Relaxed surfaces of AuCu4Sc5O10 (C2/m)

Miller indices refer to the conventional cell with roughly a = 27.9 Å, b = 3.2 Å, c = 9.4 Å, beta = 142.3°. A slab's termination, or an adsorbate's site, needn't be the most stable one. Unless it was free, the lattice is the bulk crystal's, which may come from another functional.

A (51-2) slab (4 Au, 16 Cu, 40 O and 20 Sc atoms), relaxed in r2SCAN:
80
Lattice="8.8424 0 0 -2.9106 11.0447 0 0 0 24.1249" pbc="T T F"
O 0.182 7.267 7.43
O 7.101 0.472 7.642
O 4.736 2.682 7.639
O 2.357 4.895 7.697
O -2.295 9.298 7.713
Au -1.103 5.873 8.094
Sc 0.146 0.138 8.236
Cu 3.535 1.442 8.165
Sc 6.639 2.34 8.214
Cu 1.152 3.639 8.234
Sc 4.26 4.549 8.224
Sc 1.989 6.809 8.203
Sc -0.348 9.075 8.15
Cu 3.03 10.254 8.213
Cu 5.375 8.007 8.256
O 2.314 0.15 8.547
O -0.051 2.307 8.62
O 6.405 4.462 8.635
O 4.115 6.712 8.622
O 1.821 8.962 8.623
O 6.545 2.237 10.24
O 4.169 4.446 10.24
O 1.811 6.691 10.225
O -0.412 9 10.169
O 0.086 0.038 10.256
Sc 2.211 0.009 10.653
Sc -0.219 2.122 10.708
Sc 6.26 4.292 10.723
Sc 3.886 6.519 10.718
Sc 1.64 8.793 10.691
Cu 5.379 0.965 10.814
Cu 2.956 3.207 10.788
Cu 0.598 5.413 10.785
Au -1.711 7.601 10.787
Cu 4.84 9.775 10.843
O 1.774 1.94 11.321
O -0.582 4.104 11.326
O 1.269 10.755 11.333
O 5.832 6.212 11.407
O 3.6 8.5 11.354
O -1.041 10.679 12.718
O 8.283 1.742 12.799
O 5.927 3.907 12.804
O 3.521 6.136 12.792
O 1.19 8.391 12.771
Cu 7.103 0.433 13.34
Cu 4.744 2.639 13.337
Cu 2.322 4.881 13.311
Cu -0.05 7.116 13.282
Au -2.341 9.29 13.338
Sc 1.44 1.555 13.402
Sc -0.923 3.724 13.417
Sc 3.15 8.098 13.434
Sc 0.904 10.372 13.407
Sc 5.49 5.837 13.472
O 3.532 1.4 13.884
O 1.155 3.609 13.884
O -1.227 5.808 13.868
O 2.979 10.2 13.9
O 5.202 7.891 13.956
O 1.295 1.384 15.49
O 7.752 3.54 15.505
O 2.969 7.929 15.502
O 0.675 10.179 15.502
O 5.387 5.697 15.578
Sc 3.44 1.297 15.901
Cu 6.548 2.207 15.891
Sc 1.062 3.507 15.911
Sc -1.288 5.708 15.888
Cu 1.76 6.637 15.911
Cu -0.585 8.884 15.869
Sc 2.801 10.082 15.921
Cu 4.165 4.405 15.96
Sc 5.138 7.816 15.975
Au 5.893 11.018 16.031
O 5.344 0.951 16.427
O -1.758 7.593 16.412
O 2.965 3.164 16.486
O 0.6 5.374 16.482
O 4.608 9.624 16.695

A (50-1) slab (4 Au, 16 Cu, 40 O and 20 Sc atoms), relaxed in r2SCAN:
80
Lattice="3.2291 0 0 0 30.2877 0 0 0 24.0656" pbc="T T F"
O 0 1.981 7.494
O 0 13.809 7.622
O 0 19.86 7.638
O 0 25.932 7.621
O 0 7.8 7.658
Au 0 0.073 8.115
Sc 1.615 20.962 8.114
Cu 0 24.192 8.101
Sc 1.615 2.936 8.221
Sc 1.615 8.849 8.226
Cu 0 12.086 8.204
Sc 1.615 14.888 8.156
Cu 0 18.122 8.212
Sc 1.615 26.979 8.204
Cu 0 6.098 8.268
O 0 22.412 8.464
O 0 10.296 8.598
O 0 16.316 8.584
O 0 28.394 8.585
O 0 4.33 8.69
O 1.615 20.973 10.132
O 1.615 2.664 10.23
O 1.615 8.693 10.249
O 1.615 14.694 10.172
O 1.615 26.898 10.229
Sc 0 22.273 10.58
Sc 0 10.053 10.676
Cu 1.615 12.949 10.681
Sc 0 15.987 10.668
Au 1.615 19.057 10.727
Sc 0 28.236 10.683
Cu 1.615 0.898 10.765
Sc 0 4.007 10.753
Cu 1.615 25.17 10.801
Cu 1.615 6.94 10.862
O 1.615 11.244 11.288
O 1.615 17.143 11.302
O 1.615 23.416 11.263
O 1.615 29.424 11.306
O 1.615 5.172 11.415
O 0 21.642 12.651
O 0 3.397 12.803
O 0 9.67 12.764
O 0 15.569 12.778
O 0 27.677 12.759
Cu 0 19.873 13.204
Cu 0 1.643 13.265
Au 0 7.756 13.339
Sc 1.615 22.807 13.312
Cu 0 25.915 13.301
Sc 1.615 10.826 13.397
Cu 0 13.864 13.384
Sc 1.615 16.76 13.389
Sc 1.615 28.865 13.383
Sc 1.615 4.54 13.485
O 0 18.12 13.817
O 0 24.149 13.835
O 0 30.203 13.837
O 0 5.84 13.933
O 0 12.12 13.894
O 1.615 22.484 15.376
O 1.615 10.497 15.481
O 1.615 16.517 15.467
O 1.615 28.707 15.481
O 1.615 4.401 15.602
Sc 0 17.964 15.84
Cu 1.615 20.715 15.797
Sc 0 23.877 15.844
Cu 1.615 8.691 15.854
Sc 0 11.925 15.91
Cu 1.615 14.728 15.862
Sc 0 30.122 15.862
Cu 1.615 2.621 15.965
Sc 0 5.851 15.952
Au 1.615 26.74 15.951
O 1.615 0.882 16.444
O 1.615 6.954 16.428
O 1.615 13.004 16.444
O 1.615 19.014 16.407
O 1.615 24.833 16.572

A (51-2) slab (6 Au, 24 Cu, 60 O and 30 Sc atoms), relaxed in r2SCAN with the first 40 atoms held:
120
Lattice="8.8424 0 0 -2.9106 11.0447 0 0 0 29.4454" pbc="T T F"
O 8.318 1.767 12.826
O 5.939 3.932 12.848
O 3.555 6.175 12.818
O 1.221 8.4 12.811
O -1.034 10.705 12.771
Cu 7.132 0.455 13.418
Sc 1.53 1.65 13.357
Cu 4.762 2.657 13.418
Sc -0.866 3.79 13.393
Cu 2.349 4.922 13.367
Sc 5.581 5.929 13.428
Cu -0.021 7.124 13.368
Sc 3.237 8.19 13.396
Au -2.321 9.312 13.393
Sc 0.963 10.434 13.389
O 1.172 3.647 13.937
O 3.556 1.404 13.967
O -1.207 5.812 13.959
O 5.234 7.919 14.015
O 2.98 10.223 13.974
O 1.287 1.393 15.431
O 7.729 3.499 15.486
O 5.35 5.665 15.509
O 2.965 7.908 15.479
O 0.631 10.133 15.472
Sc 3.284 1.122 16.05
Sc 0.94 3.383 16.018
Cu 1.759 6.655 16.028
Cu -0.611 8.857 16.028
Au 0 0 16.053
Cu 6.542 2.188 16.078
Cu 4.173 4.39 16.078
Sc -1.455 5.522 16.053
Sc 4.992 7.662 16.088
Sc 2.648 9.922 16.056
O 5.301 0.912 16.634
O 2.967 3.137 16.627
O 0.582 5.38 16.597
O -1.797 7.545 16.619
O 4.644 9.652 16.675
O 0.174 7.26 7.437
O 4.731 2.678 7.645
O 7.095 0.462 7.653
O 2.353 4.888 7.706
O -2.298 9.294 7.721
Au -1.108 5.862 8.102
Sc 0.146 0.138 8.238
Cu 3.531 1.436 8.179
Sc 6.636 2.334 8.215
Cu 1.146 3.632 8.244
Sc 4.263 4.552 8.219
Sc 1.985 6.805 8.205
Sc -0.349 9.073 8.152
Cu 3.024 10.243 8.23
Cu 5.366 8.004 8.26
O 2.309 0.142 8.563
O -0.061 2.299 8.63
O 4.106 6.707 8.627
O 1.812 8.951 8.639
O 6.402 4.451 8.652
O 6.534 2.217 10.245
O 4.157 4.438 10.238
O 1.8 6.676 10.229
O -0.422 8.99 10.175
O 0.076 0.028 10.261
Sc -0.246 2.094 10.727
Cu 2.941 3.197 10.747
Sc 6.225 4.249 10.746
Sc 3.859 6.491 10.732
Sc 1.608 8.758 10.713
Sc -0.73 11.02 10.677
Cu 5.366 0.942 10.792
Cu 0.581 5.398 10.761
Au -1.718 7.595 10.777
Cu 4.832 9.763 10.817
O 1.77 1.931 11.284
O -0.598 4.096 11.309
O 3.595 8.498 11.327
O 1.257 10.741 11.319
O 5.829 6.198 11.363
O 2.927 0.814 18.119
O 0.692 3.114 18.082
O 7.12 5.216 18.137
O 2.354 9.616 18.126
O 4.751 7.381 18.161
Cu -1.221 10.593 18.629
Sc 4.914 0.554 18.732
Au 8.239 1.717 18.668
Sc 2.662 2.821 18.713
Cu 5.94 3.914 18.684
Sc 0.296 5.063 18.7
Cu 3.58 6.115 18.699
Sc 6.767 7.218 18.718
Cu 1.156 8.37 18.654
Sc 4.34 9.337 18.768
O 4.722 2.636 19.216
O 2.364 4.874 19.207
O -0.012 7.095 19.201
O -2.397 9.284 19.184
O 6.944 0.322 19.27
O 4.71 0.361 20.806
O 2.415 2.605 20.818
O 0.12 4.861 20.793
O 6.582 7.013 20.815
O 4.212 9.17 20.882
Cu 1.155 1.307 21.185
Sc 4.536 2.507 21.241
Sc 2.259 4.76 21.226
Cu 5.376 5.68 21.201
Sc -0.115 6.978 21.23
Sc 6.375 9.174 21.208
Cu 0.587 10.113 21.216
Sc 6.87 0.239 21.293
Au 7.629 3.45 21.343
Cu 2.99 7.875 21.267
O 8.819 0.018 21.725
O 4.169 4.424 21.739
O 1.791 6.634 21.801
O -0.574 8.85 21.792
O 6.348 2.052 22.008
